Relaxed structures from a DFT study of N2O adsorbed on θ-TaN(0001), with a full layer of NH in the places of the next N

They can include metastable forms and reference structures, such as a clean host or a free molecule. Learned potentials proposed many of the starting structures, and made any amorphous part.

A slab (H12N50OTa48), relaxed in r2SCAN+rVV10 with the first 36 atoms held:
111
Lattice="10.1499 0 0 -5.0749 8.79 0 0 0 28" pbc="T T F"
Ta 0 0 5
Ta 5.075 0 5
Ta 2.537 1.465 5
Ta 7.612 1.465 5
Ta 0 2.93 5
Ta 5.075 2.93 5
Ta -2.537 4.395 5
Ta 2.537 4.395 5
Ta 0 5.86 5
Ta 5.075 5.86 5
Ta -2.537 7.325 5
Ta 2.537 7.325 5
N 3.383 0 6.44
N 8.458 0 6.44
N 0.846 1.465 6.44
N 5.921 1.465 6.44
N -1.692 2.93 6.44
N 3.383 2.93 6.44
N 0.846 4.395 6.44
N 5.921 4.395 6.44
N -1.692 5.86 6.44
N 3.383 5.86 6.44
N -4.229 7.325 6.44
N 0.846 7.325 6.44
Ta 0 0 7.88
Ta 5.075 0 7.88
Ta 2.537 1.465 7.88
Ta 7.612 1.465 7.88
Ta 0 2.93 7.88
Ta 5.075 2.93 7.88
Ta -2.537 4.395 7.88
Ta 2.537 4.395 7.88
Ta 0 5.86 7.88
Ta 5.075 5.86 7.88
Ta -2.537 7.325 7.88
Ta 2.537 7.325 7.88
N 3.383 0 9.313
N 8.458 -0.001 9.313
N 0.845 1.464 9.313
N 5.92 1.465 9.313
N -1.692 2.929 9.313
N 3.383 2.929 9.313
N 0.845 4.394 9.313
N 5.92 4.395 9.313
N -1.692 5.859 9.313
N 3.383 5.86 9.313
N -4.229 7.324 9.313
N 0.846 7.324 9.313
Ta 2.536 1.463 10.77
Ta 7.611 1.464 10.77
Ta -0.001 2.928 10.77
Ta 5.074 2.929 10.77
Ta 2.536 4.394 10.77
Ta 7.611 4.394 10.77
Ta 0 5.859 10.77
Ta 5.074 5.859 10.77
Ta -2.538 7.324 10.769
Ta 2.537 7.324 10.771
Ta -0.001 8.789 10.77
Ta 5.074 8.788 10.77
N 3.384 0 12.174
N 8.457 -0.001 12.175
N 0.845 1.463 12.176
N 5.919 1.465 12.175
N 3.382 2.928 12.175
N 8.457 2.93 12.175
N 0.844 4.393 12.175
N 5.92 4.395 12.175
N -1.691 5.858 12.174
N 3.383 5.859 12.176
N -4.228 7.324 12.175
N 0.846 7.324 12.176
Ta 2.535 1.462 13.639
Ta 7.61 1.464 13.634
Ta -0.003 2.926 13.638
Ta 5.072 2.93 13.638
Ta 2.535 4.392 13.635
Ta 7.61 4.394 13.638
Ta 0 5.858 13.638
Ta 5.073 5.86 13.639
Ta -2.535 7.323 13.634
Ta 2.538 7.323 13.642
Ta 0 8.788 13.638
Ta 5.073 8.786 13.64
N 3.384 0 14.871
N 8.456 0.006 14.87
N 0.846 1.465 14.873
N 5.921 1.467 14.87
N -1.692 2.93 14.871
N 3.383 2.932 14.871
N 0.846 4.394 14.87
N 5.92 4.397 14.873
N -1.691 5.861 14.871
N 3.382 5.856 14.87
N -4.223 7.325 14.871
N 0.845 7.326 14.873
H 3.389 0.009 15.883
H 8.455 0.057 15.88
H 0.841 1.47 15.885
H 5.926 1.477 15.882
H -1.689 2.932 15.883
H 3.386 2.939 15.883
H 0.85 4.395 15.882
H 5.918 4.406 15.885
H 3.386 5.812 15.88
H -1.686 5.864 15.883
H -4.158 7.331 15.879
H 0.842 7.332 15.885
O 4.555 6.11 17.984
N 4.517 7.29 18.006
N 4.481 8.415 18.025

A slab (H12N50OTa48), relaxed in r2SCAN+rVV10 with the first 36 atoms held:
111
Lattice="10.1499 0 0 -5.0749 8.79 0 0 0 28" pbc="T T F"
Ta 0 0 5
Ta 5.075 0 5
Ta 2.537 1.465 5
Ta 7.612 1.465 5
Ta 0 2.93 5
Ta 5.075 2.93 5
Ta -2.537 4.395 5
Ta 2.537 4.395 5
Ta 0 5.86 5
Ta 5.075 5.86 5
Ta -2.537 7.325 5
Ta 2.537 7.325 5
N 3.383 0 6.44
N 8.458 0 6.44
N 0.846 1.465 6.44
N 5.921 1.465 6.44
N -1.692 2.93 6.44
N 3.383 2.93 6.44
N 0.846 4.395 6.44
N 5.921 4.395 6.44
N -1.692 5.86 6.44
N 3.383 5.86 6.44
N -4.229 7.325 6.44
N 0.846 7.325 6.44
Ta 0 0 7.88
Ta 5.075 0 7.88
Ta 2.537 1.465 7.88
Ta 7.612 1.465 7.88
Ta 0 2.93 7.88
Ta 5.075 2.93 7.88
Ta -2.537 4.395 7.88
Ta 2.537 4.395 7.88
Ta 0 5.86 7.88
Ta 5.075 5.86 7.88
Ta -2.537 7.325 7.88
Ta 2.537 7.325 7.88
N 3.383 0 9.313
N 8.458 -0.001 9.313
N 0.845 1.465 9.313
N 5.92 1.464 9.313
N -1.692 2.93 9.313
N 3.383 2.929 9.313
N 0.846 4.395 9.313
N 5.921 4.395 9.313
N -1.692 5.859 9.313
N 3.383 5.86 9.313
N -4.229 7.325 9.313
N 0.845 7.324 9.313
Ta 2.537 1.464 10.77
Ta 7.611 1.464 10.77
Ta -0.001 2.929 10.77
Ta 5.075 2.929 10.77
Ta 2.537 4.394 10.769
Ta 7.612 4.394 10.771
Ta -0.001 5.858 10.77
Ta 5.075 5.859 10.77
Ta -2.538 7.324 10.77
Ta 2.536 7.323 10.77
Ta -0.001 8.788 10.77
Ta 5.074 8.789 10.77
N 3.382 0 12.174
N 0.845 1.465 12.175
N 5.919 1.463 12.175
N 3.384 2.928 12.174
N 8.458 2.929 12.176
N 0.847 4.394 12.175
N 5.921 4.394 12.176
N -1.692 5.86 12.175
N 3.384 5.86 12.174
N 0.845 7.323 12.176
N 5.919 7.325 12.174
N 3.382 8.788 12.175
Ta 10.148 0 13.638
Ta 2.536 1.464 13.638
Ta 7.61 1.462 13.635
Ta -0.002 2.93 13.639
Ta 5.075 2.928 13.638
Ta -2.537 4.393 13.642
Ta 2.54 4.393 13.633
Ta -0.002 5.856 13.64
Ta 5.075 5.858 13.638
Ta -2.54 7.324 13.634
Ta 2.535 7.322 13.639
Ta -0.002 8.786 13.638
N 3.383 0 14.87
N 8.458 0.001 14.871
N 0.846 1.467 14.873
N 5.921 1.464 14.87
N 3.384 2.931 14.871
N 8.457 2.926 14.871
N 0.853 4.395 14.87
N 5.92 4.396 14.873
N -1.694 5.866 14.87
N 3.384 5.86 14.871
N -4.229 7.327 14.87
N 0.846 7.325 14.873
H 3.387 0.002 15.882
H 8.461 0.009 15.883
H 0.844 1.476 15.885
H 5.925 1.465 15.882
H 3.389 2.933 15.883
H 8.464 2.887 15.881
H 0.92 4.396 15.878
H 5.917 4.401 15.885
H -1.697 5.919 15.88
H 3.389 5.869 15.883
H -4.223 7.337 15.882
H 0.84 7.331 15.885
O -0.497 3.245 17.992
N -0.521 4.424 18.009
N -0.543 5.551 18.022

A slab (H12N50OTa48), relaxed in r2SCAN+rVV10 with the first 36 atoms held:
111
Lattice="10.1499 0 0 -5.0749 8.79 0 0 0 28" pbc="T T F"
Ta 0 0 5
Ta 5.075 0 5
Ta 2.537 1.465 5
Ta 7.612 1.465 5
Ta 0 2.93 5
Ta 5.075 2.93 5
Ta -2.537 4.395 5
Ta 2.537 4.395 5
Ta 0 5.86 5
Ta 5.075 5.86 5
Ta -2.537 7.325 5
Ta 2.537 7.325 5
N 3.383 0 6.44
N 8.458 0 6.44
N 0.846 1.465 6.44
N 5.921 1.465 6.44
N -1.692 2.93 6.44
N 3.383 2.93 6.44
N 0.846 4.395 6.44
N 5.921 4.395 6.44
N -1.692 5.86 6.44
N 3.383 5.86 6.44
N -4.229 7.325 6.44
N 0.846 7.325 6.44
Ta 0 0 7.88
Ta 5.075 0 7.88
Ta 2.537 1.465 7.88
Ta 7.612 1.465 7.88
Ta 0 2.93 7.88
Ta 5.075 2.93 7.88
Ta -2.537 4.395 7.88
Ta 2.537 4.395 7.88
Ta 0 5.86 7.88
Ta 5.075 5.86 7.88
Ta -2.537 7.325 7.88
Ta 2.537 7.325 7.88
N 3.383 0 9.313
N 8.458 -0.001 9.313
N 0.846 1.464 9.313
N 5.92 1.464 9.313
N -1.692 2.929 9.313
N 3.383 2.929 9.313
N 0.845 4.395 9.313
N 5.92 4.394 9.313
N -1.692 5.859 9.313
N 3.383 5.86 9.313
N -4.229 7.324 9.313
N 0.845 7.325 9.313
Ta 2.537 1.464 10.77
Ta 7.612 1.463 10.77
Ta -0.001 2.929 10.77
Ta 5.074 2.928 10.77
Ta 2.536 4.394 10.769
Ta 7.611 4.393 10.77
Ta -0.001 5.859 10.77
Ta 5.074 5.858 10.77
Ta -2.538 7.323 10.77
Ta 2.536 7.324 10.77
Ta -0.001 8.789 10.771
Ta 5.075 8.788 10.77
N 0.846 1.464 12.175
N 5.921 1.464 12.175
N -1.692 2.929 12.175
N 3.382 2.93 12.175
N 0.844 4.395 12.174
N 5.92 4.393 12.176
N -1.693 5.858 12.175
N 3.383 5.86 12.174
N 0.845 7.325 12.176
N 5.92 7.323 12.175
N -1.693 8.789 12.176
N 3.384 8.789 12.174
Ta 5.073 -0.001 13.642
Ta 2.538 1.463 13.639
Ta 7.613 1.462 13.634
Ta 0 2.928 13.638
Ta 5.072 2.927 13.64
Ta 2.535 4.396 13.633
Ta 7.61 4.391 13.638
Ta -0.002 5.859 13.638
Ta 5.073 5.857 13.639
Ta -2.539 7.321 13.635
Ta 2.536 7.324 13.638
Ta -5.074 8.788 13.638
N 8.46 0.001 14.87
N 0.847 1.466 14.873
N 5.927 1.466 14.87
N -1.691 2.93 14.87
N 3.38 2.936 14.87
N 0.847 4.396 14.871
N 5.921 4.395 14.873
N -1.692 5.86 14.87
N 3.383 5.861 14.871
N -4.228 7.325 14.871
N 0.847 7.325 14.873
N -1.694 8.787 14.871
H 8.466 0.011 15.882
H 0.857 1.468 15.885
H 5.975 1.491 15.88
H -1.692 2.934 15.882
H 3.348 2.994 15.878
H 0.846 4.402 15.883
H 5.928 4.394 15.885
H -1.694 5.864 15.882
H 3.388 5.869 15.883
H -4.223 7.332 15.883
H 0.853 7.325 15.885
H -1.73 8.774 15.881
O 3.092 1.169 17.988
N 4.111 1.763 18.003
N 5.084 2.331 18.015

A slab (H12N50OTa48), relaxed in r2SCAN+rVV10 with the first 36 atoms held:
111
Lattice="10.1499 0 0 -5.0749 8.79 0 0 0 28" pbc="T T F"
Ta 0 0 5
Ta 5.075 0 5
Ta 2.537 1.465 5
Ta 7.612 1.465 5
Ta 0 2.93 5
Ta 5.075 2.93 5
Ta -2.537 4.395 5
Ta 2.537 4.395 5
Ta 0 5.86 5
Ta 5.075 5.86 5
Ta -2.537 7.325 5
Ta 2.537 7.325 5
N 3.383 0 6.44
N 8.458 0 6.44
N 0.846 1.465 6.44
N 5.921 1.465 6.44
N -1.692 2.93 6.44
N 3.383 2.93 6.44
N 0.846 4.395 6.44
N 5.921 4.395 6.44
N -1.692 5.86 6.44
N 3.383 5.86 6.44
N -4.229 7.325 6.44
N 0.846 7.325 6.44
Ta 0 0 7.88
Ta 5.075 0 7.88
Ta 2.537 1.465 7.88
Ta 7.612 1.465 7.88
Ta 0 2.93 7.88
Ta 5.075 2.93 7.88
Ta -2.537 4.395 7.88
Ta 2.537 4.395 7.88
Ta 0 5.86 7.88
Ta 5.075 5.86 7.88
Ta -2.537 7.325 7.88
Ta 2.537 7.325 7.88
N 3.381 0.003 9.309
N 8.451 0.012 9.329
N 0.84 1.464 9.306
N 5.935 1.464 9.329
N 3.381 2.925 9.309
N 8.45 2.917 9.328
N 0.843 4.398 9.31
N 5.923 4.39 9.306
N -1.687 5.859 9.31
N 3.387 5.86 9.309
N 0.848 7.329 9.305
N 5.918 7.321 9.309
Ta 5.069 0.009 10.762
Ta 2.521 1.465 10.757
Ta -0.005 2.939 10.762
Ta 5.068 2.921 10.762
Ta -2.528 4.396 10.763
Ta 2.538 4.395 10.755
Ta 5.083 5.845 10.756
Ta 0.008 5.875 10.757
Ta -2.538 7.325 10.755
Ta 2.548 7.324 10.762
Ta 5.07 8.78 10.762
Ta 7.613 1.465 10.895
N 3.374 0.005 12.163
N 0.815 1.464 12.177
N 5.82 1.463 12.159
N 3.375 2.924 12.163
N -1.644 3.013 12.16
N 0.843 4.405 12.161
N 5.935 4.368 12.177
N -1.682 5.863 12.161
N 3.392 5.854 12.162
N 5.919 7.315 12.163
N 0.861 7.351 12.179
N 3.433 8.702 12.158
Ta 5.016 0.032 13.617
Ta 2.495 1.464 13.617
Ta 5.015 2.895 13.617
Ta 0 2.998 13.616
Ta -2.48 4.429 13.617
Ta 2.535 4.394 13.604
Ta 5.095 5.822 13.616
Ta 0.02 5.895 13.617
Ta -2.537 7.323 13.604
Ta 2.594 7.29 13.616
Ta 5.075 8.721 13.618
N 3.345 0.001 14.849
N 0.73 1.463 14.824
N 3.345 2.926 14.849
N 5.976 4.292 14.825
N 0.861 4.426 14.85
N 3.403 5.827 14.848
N -1.673 5.889 14.85
N 5.936 7.288 14.848
N 0.902 7.422 14.825
N 5.736 1.464 15.077
N -1.601 3.087 15.075
N 3.473 8.631 15.074
Ta 7.611 1.464 15.717
H 0.666 1.479 15.836
H 6.01 4.236 15.837
H 0.935 7.478 15.838
H 5.084 1.464 15.859
H 3.38 2.996 15.859
H -1.273 3.65 15.857
H 0.901 4.366 15.859
H 3.334 5.827 15.858
H -1.744 5.893 15.86
H -4.179 7.339 15.857
H 3.795 8.065 15.857
H -1.697 8.727 15.859
O 7.623 1.458 17.451
N 5.132 8.338 18.102
N 0.562 0.495 18.309

A slab (H12N50OTa48), relaxed in rev-vdW-DF2 with the first 36 atoms held:
111
Lattice="10.1844 0 0 -5.0922 8.8199 0 0 0 28.0952" pbc="T T F"
Ta 0 0 5.017
Ta 5.092 0 5.017
Ta 2.546 1.47 5.017
Ta 7.638 1.47 5.017
Ta 0 2.94 5.017
Ta 5.092 2.94 5.017
Ta -2.546 4.41 5.017
Ta 2.546 4.41 5.017
Ta 0 5.88 5.017
Ta 5.092 5.88 5.017
Ta -2.546 7.35 5.017
Ta 2.546 7.35 5.017
N 3.394 0 6.462
N 8.487 0 6.462
N 0.849 1.47 6.462
N 5.941 1.47 6.462
N -1.698 2.94 6.462
N 3.395 2.94 6.462
N 0.849 4.41 6.462
N 5.941 4.41 6.462
N -1.698 5.88 6.462
N 3.394 5.88 6.462
N -4.243 7.35 6.462
N 0.849 7.35 6.462
Ta 0 0 7.907
Ta 5.092 0 7.907
Ta 2.546 1.47 7.907
Ta 7.638 1.47 7.907
Ta 0 2.94 7.907
Ta 5.092 2.94 7.907
Ta -2.546 4.41 7.907
Ta 2.546 4.41 7.907
Ta 0 5.88 7.907
Ta 5.092 5.88 7.907
Ta -2.546 7.35 7.907
Ta 2.546 7.35 7.907
N 3.394 0 9.345
N 8.487 0 9.345
N 0.848 1.47 9.345
N 5.941 1.47 9.345
N -1.698 2.94 9.345
N 3.394 2.94 9.345
N 0.848 4.41 9.345
N 5.941 4.41 9.345
N -1.697 5.88 9.345
N 3.395 5.88 9.345
N -4.243 7.35 9.345
N 0.848 7.35 9.345
Ta 2.545 1.469 10.806
Ta 7.637 1.469 10.806
Ta -0.001 2.939 10.806
Ta 5.091 2.939 10.806
Ta -2.546 4.409 10.806
Ta 2.545 4.409 10.807
Ta 0 5.879 10.807
Ta 5.092 5.879 10.806
Ta -2.546 7.349 10.806
Ta 2.545 7.349 10.806
Ta -0.001 8.819 10.806
Ta 5.091 8.819 10.806
N 3.394 0.001 12.215
N 8.486 -0.001 12.216
N 0.848 1.469 12.215
N 5.94 1.471 12.215
N 3.394 2.941 12.216
N 8.486 2.939 12.215
N 0.848 4.41 12.216
N 5.942 4.409 12.215
N -1.697 5.88 12.216
N 3.396 5.88 12.215
N -4.243 7.35 12.215
N 0.848 7.35 12.216
Ta 5.09 0 13.679
Ta 2.544 1.47 13.682
Ta 7.636 1.468 13.682
Ta -0.002 2.938 13.679
Ta 5.091 2.94 13.683
Ta -2.546 4.409 13.682
Ta 2.545 4.41 13.684
Ta 0 5.879 13.687
Ta 5.094 5.879 13.679
Ta -2.546 7.349 13.682
Ta 2.545 7.348 13.683
Ta 5.091 8.818 13.683
N 3.395 0.002 14.921
N 8.487 0.001 14.923
N 0.848 1.472 14.921
N 5.941 1.471 14.921
N -1.697 2.94 14.921
N 3.394 2.942 14.924
N 0.847 4.407 14.921
N 5.942 4.412 14.922
N -1.698 5.881 14.924
N 3.4 5.881 14.921
N -4.243 7.351 14.922
N 0.847 7.356 14.921
H 3.4 0.011 15.943
H 8.483 0.005 15.945
H 0.85 1.478 15.943
H 5.944 1.472 15.943
H -1.692 2.941 15.943
H 3.392 2.945 15.945
H 0.847 4.365 15.941
H 5.946 4.414 15.944
H -1.702 5.885 15.946
H 3.449 5.894 15.94
H -4.239 7.358 15.944
H 0.85 7.404 15.94
N 1.954 6.982 18.149
O 1.765 4.664 18.202
N 1.863 5.85 18.18

A slab (H12N50OTa48), relaxed in vdW-DF2 with the first 36 atoms held:
111
Lattice="10.427 0 0 -5.2135 9.03 0 0 0 28.7644" pbc="T T F"
Ta 0 0 5.137
Ta 5.214 0 5.137
Ta 2.606 1.505 5.137
Ta 7.82 1.505 5.137
Ta 0 3.01 5.137
Ta 5.214 3.01 5.137
Ta -2.606 4.515 5.137
Ta 2.606 4.515 5.137
Ta 0 6.02 5.137
Ta 5.213 6.02 5.137
Ta -2.606 7.525 5.137
Ta 2.606 7.525 5.137
N 3.475 0 6.616
N 8.689 0 6.616
N 0.869 1.505 6.616
N 6.083 1.505 6.616
N -1.738 3.01 6.616
N 3.475 3.01 6.616
N 0.869 4.515 6.616
N 6.083 4.515 6.616
N -1.738 6.02 6.616
N 3.475 6.02 6.616
N -4.345 7.525 6.616
N 0.869 7.525 6.616
Ta 0 0 8.095
Ta 5.214 0 8.095
Ta 2.606 1.505 8.095
Ta 7.82 1.505 8.095
Ta 0 3.01 8.095
Ta 5.214 3.01 8.095
Ta -2.606 4.515 8.095
Ta 2.606 4.515 8.095
Ta 0 6.02 8.095
Ta 5.213 6.02 8.095
Ta -2.606 7.525 8.095
Ta 2.606 7.525 8.095
N 3.475 0 9.566
N 8.689 -0.001 9.566
N 0.868 1.504 9.566
N 6.082 1.505 9.566
N -1.738 3.01 9.566
N 3.475 3.01 9.566
N 0.869 4.515 9.566
N 6.082 4.514 9.566
N -1.738 6.019 9.566
N 3.475 6.019 9.566
N -4.345 7.525 9.566
N 0.869 7.524 9.566
Ta 2.606 1.504 11.065
Ta 7.819 1.504 11.065
Ta -0.001 3.009 11.064
Ta 5.213 3.009 11.065
Ta -2.607 4.514 11.065
Ta 2.606 4.514 11.065
Ta 0 6.019 11.066
Ta 5.213 6.019 11.064
Ta -2.607 7.524 11.065
Ta 2.606 7.524 11.065
Ta -0.001 9.029 11.064
Ta 5.213 9.029 11.065
N 3.474 0 12.506
N 0.868 1.504 12.506
N 6.082 1.505 12.506
N 3.475 3.01 12.507
N 8.688 3.009 12.506
N 0.868 4.514 12.507
N 6.083 4.514 12.506
N -1.737 6.019 12.507
N 3.476 6.019 12.506
N -4.344 7.525 12.506
N 0.868 7.525 12.507
N 3.475 9.029 12.507
Ta 5.211 0 14.007
Ta 2.605 1.505 14.011
Ta 7.818 1.502 14.011
Ta -0.002 3.008 14.007
Ta 5.212 3.009 14.011
Ta -2.607 4.514 14.011
Ta 2.605 4.515 14.011
Ta 0.001 6.019 14.015
Ta 5.216 6.019 14.007
Ta -2.606 7.524 14.011
Ta 2.605 7.522 14.011
Ta 5.212 9.028 14.011
N 3.475 0.002 15.259
N 8.689 0 15.262
N 0.868 1.506 15.259
N 6.082 1.505 15.259
N -1.738 3.01 15.259
N 3.475 3.012 15.262
N 0.867 4.511 15.259
N 6.083 4.516 15.26
N -1.738 6.021 15.263
N 3.482 6.02 15.259
N -4.344 7.525 15.26
N 0.867 7.531 15.259
H 3.479 0.008 16.276
H 8.685 0.003 16.279
H 0.869 1.512 16.276
H 6.084 1.505 16.276
H -1.734 3.009 16.276
H 3.471 3.016 16.279
H 0.87 4.475 16.275
H 6.086 4.518 16.277
H -1.743 6.023 16.28
H 3.527 6.025 16.274
H -4.342 7.53 16.277
H 0.865 7.575 16.274
O 1.868 4.83 18.516
N 1.966 6.027 18.508
N 2.055 7.16 18.49

A slab (H12N50OTa48), relaxed in rev-vdW-DF2 with the first 36 atoms held:
111
Lattice="10.1844 0 0 -5.0922 8.8199 0 0 0 28.0952" pbc="T T F"
Ta 0 0 5.017
Ta 5.092 0 5.017
Ta 2.546 1.47 5.017
Ta 7.638 1.47 5.017
Ta 0 2.94 5.017
Ta 5.092 2.94 5.017
Ta -2.546 4.41 5.017
Ta 2.546 4.41 5.017
Ta 0 5.88 5.017
Ta 5.092 5.88 5.017
Ta -2.546 7.35 5.017
Ta 2.546 7.35 5.017
N 3.394 0 6.462
N 8.487 0 6.462
N 0.849 1.47 6.462
N 5.941 1.47 6.462
N -1.698 2.94 6.462
N 3.395 2.94 6.462
N 0.849 4.41 6.462
N 5.941 4.41 6.462
N -1.698 5.88 6.462
N 3.394 5.88 6.462
N -4.243 7.35 6.462
N 0.849 7.35 6.462
Ta 0 0 7.907
Ta 5.092 0 7.907
Ta 2.546 1.47 7.907
Ta 7.638 1.47 7.907
Ta 0 2.94 7.907
Ta 5.092 2.94 7.907
Ta -2.546 4.41 7.907
Ta 2.546 4.41 7.907
Ta 0 5.88 7.907
Ta 5.092 5.88 7.907
Ta -2.546 7.35 7.907
Ta 2.546 7.35 7.907
N 3.393 0.003 9.341
N 0.844 1.47 9.337
N 3.393 2.936 9.34
N 0.846 4.413 9.341
N 5.943 4.406 9.337
N -1.693 5.879 9.341
N 3.398 5.88 9.341
N 5.938 7.346 9.34
N 0.851 7.354 9.337
N 8.479 0.013 9.36
N 5.956 1.47 9.36
N 8.479 2.927 9.36
Ta 5.086 0.008 10.799
Ta 2.531 1.47 10.793
Ta -0.004 2.949 10.799
Ta 5.086 2.932 10.799
Ta -2.537 4.411 10.799
Ta 2.546 4.41 10.791
Ta 0.007 5.893 10.793
Ta 5.099 5.867 10.793
Ta 2.556 7.348 10.799
Ta -2.547 7.35 10.791
Ta 5.089 8.81 10.799
Ta 7.639 1.471 10.928
N 3.39 0.004 12.205
N 0.821 1.47 12.219
N 5.843 1.469 12.193
N 3.39 2.936 12.205
N -1.65 3.022 12.194
N 0.846 4.417 12.204
N 5.955 4.386 12.218
N -1.691 5.881 12.204
N 3.401 5.878 12.205
N 5.94 7.344 12.206
N 0.862 7.374 12.22
N 3.443 8.735 12.193
Ta 2.545 4.41 13.648
Ta -2.546 7.349 13.648
Ta 5.048 0.032 13.662
Ta 2.509 1.47 13.66
Ta 5.047 2.906 13.662
Ta -0.006 2.996 13.661
Ta -2.495 4.433 13.663
Ta 5.11 5.847 13.658
Ta 0.018 5.912 13.66
Ta 2.596 7.327 13.662
Ta 5.086 8.764 13.664
N 0.76 1.47 14.882
N 3.365 2.941 14.896
N 5.984 4.332 14.883
N 0.864 4.434 14.896
N -1.685 5.905 14.897
N 3.408 5.853 14.895
N -4.228 7.322 14.894
N 0.893 7.426 14.883
N -1.727 8.818 14.896
N 5.744 1.47 15.132
N -1.601 3.107 15.129
N 3.491 8.65 15.131
Ta 7.637 1.469 15.754
H 0.712 1.489 15.903
H 5.089 1.472 15.923
H 3.393 3.009 15.916
H -1.272 3.673 15.92
H 6.01 4.29 15.905
H 0.906 4.38 15.916
H 3.344 5.846 15.915
H -1.752 5.914 15.916
H -4.192 7.362 15.914
H 0.919 7.469 15.906
H 3.816 8.082 15.922
H -1.697 8.756 15.916
O 7.647 1.464 17.499
N -4.823 8.364 18.233
N 0.665 0.558 18.394

A slab (H12N50OTa48), relaxed in vdW-DF2 with the first 36 atoms held:
111
Lattice="10.427 0 0 -5.2135 9.03 0 0 0 28.7644" pbc="T T F"
Ta 0 0 5.137
Ta 5.214 0 5.137
Ta 2.606 1.505 5.137
Ta 7.82 1.505 5.137
Ta 0 3.01 5.137
Ta 5.214 3.01 5.137
Ta -2.606 4.515 5.137
Ta 2.606 4.515 5.137
Ta 0 6.02 5.137
Ta 5.213 6.02 5.137
Ta -2.606 7.525 5.137
Ta 2.606 7.525 5.137
N 3.475 0 6.616
N 8.689 0 6.616
N 0.869 1.505 6.616
N 6.083 1.505 6.616
N -1.738 3.01 6.616
N 3.475 3.01 6.616
N 0.869 4.515 6.616
N 6.083 4.515 6.616
N -1.738 6.02 6.616
N 3.475 6.02 6.616
N -4.345 7.525 6.616
N 0.869 7.525 6.616
Ta 0 0 8.095
Ta 5.214 0 8.095
Ta 2.606 1.505 8.095
Ta 7.82 1.505 8.095
Ta 0 3.01 8.095
Ta 5.214 3.01 8.095
Ta -2.606 4.515 8.095
Ta 2.606 4.515 8.095
Ta 0 6.02 8.095
Ta 5.213 6.02 8.095
Ta -2.606 7.525 8.095
Ta 2.606 7.525 8.095
N 3.473 0.003 9.563
N 8.683 0.009 9.582
N 0.863 1.504 9.559
N 6.094 1.504 9.582
N 3.473 3.005 9.562
N 8.683 2.999 9.581
N 0.866 4.519 9.563
N 6.085 4.51 9.559
N -1.733 6.019 9.563
N 3.48 6.019 9.563
N 0.871 7.529 9.558
N 6.08 7.52 9.562
Ta 2.607 4.515 11.049
Ta 5.223 6.003 11.05
Ta -2.607 7.525 11.05
Ta 5.207 0.011 11.057
Ta 2.588 1.505 11.05
Ta -0.006 3.02 11.057
Ta 5.207 2.999 11.057
Ta -2.595 4.515 11.057
Ta 0.009 6.037 11.05
Ta 2.619 7.525 11.057
Ta 5.208 9.019 11.057
Ta 7.821 1.506 11.196
N 3.467 0.005 12.495
N 0.833 1.505 12.509
N 5.981 1.504 12.486
N 3.468 3.004 12.495
N -1.69 3.094 12.487
N 0.867 4.524 12.493
N 6.1 4.484 12.509
N -1.729 6.023 12.494
N 3.484 6.015 12.494
N 6.081 7.515 12.495
N 0.887 7.555 12.51
N 3.526 8.942 12.486
Ta 5.153 0.036 13.989
Ta 2.561 1.505 13.986
Ta 5.152 2.971 13.989
Ta -0.002 3.082 13.987
Ta -2.545 4.549 13.989
Ta 2.605 4.514 13.977
Ta 5.236 5.979 13.984
Ta 0.022 6.058 13.986
Ta -2.607 7.523 13.978
Ta 2.668 7.49 13.988
Ta 5.212 8.957 13.99
N 3.436 0.002 15.238
N 0.749 1.505 15.206
N 3.436 3.006 15.237
N 6.14 4.41 15.208
N 0.884 4.548 15.237
N -1.717 6.05 15.238
N 3.497 5.987 15.236
N 6.098 7.486 15.236
N 0.928 7.627 15.208
N 5.91 1.505 15.494
N -1.653 3.157 15.491
N 3.56 8.88 15.491
H 0.696 1.524 16.222
Ta 7.82 1.503 16.171
H 6.169 4.362 16.225
H 0.957 7.674 16.226
H 5.258 1.505 16.281
H 3.468 3.058 16.253
H -1.325 3.72 16.277
H 0.912 4.496 16.252
H -1.775 6.047 16.253
H 3.441 5.99 16.252
H -4.307 7.524 16.251
H 3.882 8.314 16.279
H -1.742 8.983 16.253
O 7.835 1.496 17.938
N -4.848 8.62 18.58
N 0.736 0.621 18.682
